Relaxed structures from a DFT study of Ni4N (Pm-3m)

They can include metastable forms and reference structures, such as a clean host or a free molecule. Learned potentials proposed many of the starting structures, and made any amorphous part.

A crystal (1 N and 4 Ni atoms, net moment 1.4 μB), relaxed in rev-vdW-DF2:
5
Lattice="3.7098 0 0 0 3.7098 0 0 0 3.7098" pbc="T T T"
Ni 0 0 0
Ni 1.855 1.855 0
Ni 1.855 0 1.855
Ni 0 1.855 1.855
N 1.855 1.855 1.855
